Relaxed crystal structures

AlTiN2 (R-3m), relaxed in LDA:
{"group": "R-3m", "cell": {"a": 2.873, "c": 14.475}, "sites": [["Al", "3a", 0, 0, 0], ["Ti", "3b", 0, 0, 0.5], ["N", "6c", 0, 0, 0.2556]]}
